Relaxed surfaces of Pd4Ag7Au (P1)

Miller indices refer to the conventional cell with roughly a = 4.9 Å, b = 5.7 Å, c = 7.5 Å, alpha = 100.9°, beta = 108.7°, gamma = 90.0°. A slab's termination, or an adsorbate's site, needn't be the most stable one. Unless it was free, the lattice is the bulk crystal's, which may come from another functional.

A (100) slab with O2H added as an adsorbate (Ag28Au4HO2Pd16), relaxed in RPBE with the first 24 atoms held:
51
Lattice="4.3748 7.5513 0 -7.3148 7.5513 0 0 0 21.5701" pbc="T T F"
Ag -2.93 3.371 5.94
Ag -5.883 8.405 5.938
Ag -0.038 8.405 5.938
Ag -4.4 10.922 5.94
Ag -0.025 3.386 5.963
Au -4.394 5.906 5.968
Au 1.451 5.906 5.968
Pd -2.95 8.38 6.039
Pd 2.894 8.38 6.039
Ag -1.495 10.937 5.963
Pd -1.476 5.897 6.051
Pd -2.946 13.449 6.051
Ag -0.021 0.033 8.345
Pd -0.019 5.067 8.342
Ag -4.414 7.597 8.347
Ag -1.491 7.585 8.345
Ag 1.431 7.597 8.347
Pd -1.489 12.619 8.342
Ag -1.474 2.566 8.357
Pd 1.435 2.562 8.359
Ag -2.934 5.075 8.36
Ag 2.91 5.075 8.36
Ag -2.943 10.117 8.357
Pd -0.035 10.114 8.359
Ag -0.031 1.708 10.726
Au 1.424 4.241 10.692
Ag -5.882 6.749 10.738
Ag -0.047 6.744 10.714
Ag -4.421 9.264 10.743
Ag -1.511 9.268 10.717
Ag 1.43 9.278 10.722
Pd -2.962 11.807 10.716
Au -0.033 11.8 10.684
Pd -1.464 4.252 10.755
Pd -2.961 6.738 10.779
Pd 2.891 6.733 10.762
Pd -0.052 3.399 13.03
Pd -0.056 8.464 13.029
Pd -1.465 10.966 12.978
Ag -2.966 3.406 13.127
Ag -4.43 5.945 13.143
Ag -1.479 5.919 13.136
Ag 1.403 5.943 13.109
Pd -5.9 8.436 13.092
Ag -2.925 8.448 13.148
Ag 2.84 8.422 13.113
Ag -4.352 10.987 13.101
Ag -2.943 13.47 13.122
O 0.676 2.234 14.717
O -5.499 10.401 15.495
H 1.314 3.488 16.039

A (100) slab with O2H added as an adsorbate (Ag28Au4HO2Pd16), relaxed in RPBE with the first 24 atoms held:
51
Lattice="4.3748 7.5513 0 -7.3148 7.5513 0 0 0 21.5701" pbc="T T F"
Ag -2.93 3.371 5.94
Ag -5.883 8.405 5.938
Ag -0.038 8.405 5.938
Ag -4.4 10.922 5.94
Ag -0.025 3.386 5.963
Au -4.394 5.906 5.968
Au 1.451 5.906 5.968
Pd -2.95 8.38 6.039
Pd 2.894 8.38 6.039
Ag -1.495 10.937 5.963
Pd -1.476 5.897 6.051
Pd -2.946 13.449 6.051
Ag -0.021 0.033 8.345
Pd -0.019 5.067 8.342
Ag -4.414 7.597 8.347
Ag -1.491 7.585 8.345
Ag 1.431 7.597 8.347
Pd -1.489 12.619 8.342
Ag -1.474 2.566 8.357
Pd 1.435 2.562 8.359
Ag -2.934 5.075 8.36
Ag 2.91 5.075 8.36
Ag -2.943 10.117 8.357
Pd -0.035 10.114 8.359
Ag -0.024 1.713 10.734
Pd -1.469 4.246 10.737
Au 1.436 4.24 10.705
Ag -0.041 6.74 10.715
Ag -5.889 6.756 10.74
Ag -4.413 9.266 10.736
Ag -1.503 9.269 10.715
Ag 1.434 9.28 10.723
Pd -2.969 11.803 10.74
Au -0.037 11.805 10.682
Pd -2.957 6.735 10.766
Pd 2.896 6.737 10.765
Pd -0.094 3.443 13.023
Pd -0.034 8.466 13.031
Pd -1.449 10.97 12.98
Ag -2.967 3.412 13.131
Ag -4.423 5.947 13.143
Ag -1.48 5.933 13.133
Ag 1.418 5.949 13.115
Ag -2.897 8.442 13.128
Ag 2.869 8.444 13.118
Pd -5.887 8.46 13.101
Ag -4.34 10.964 13.144
Ag -2.94 13.478 13.121
O -5.486 9.571 14.89
O 0.693 2.946 15.228
H 0.08 2.321 15.663
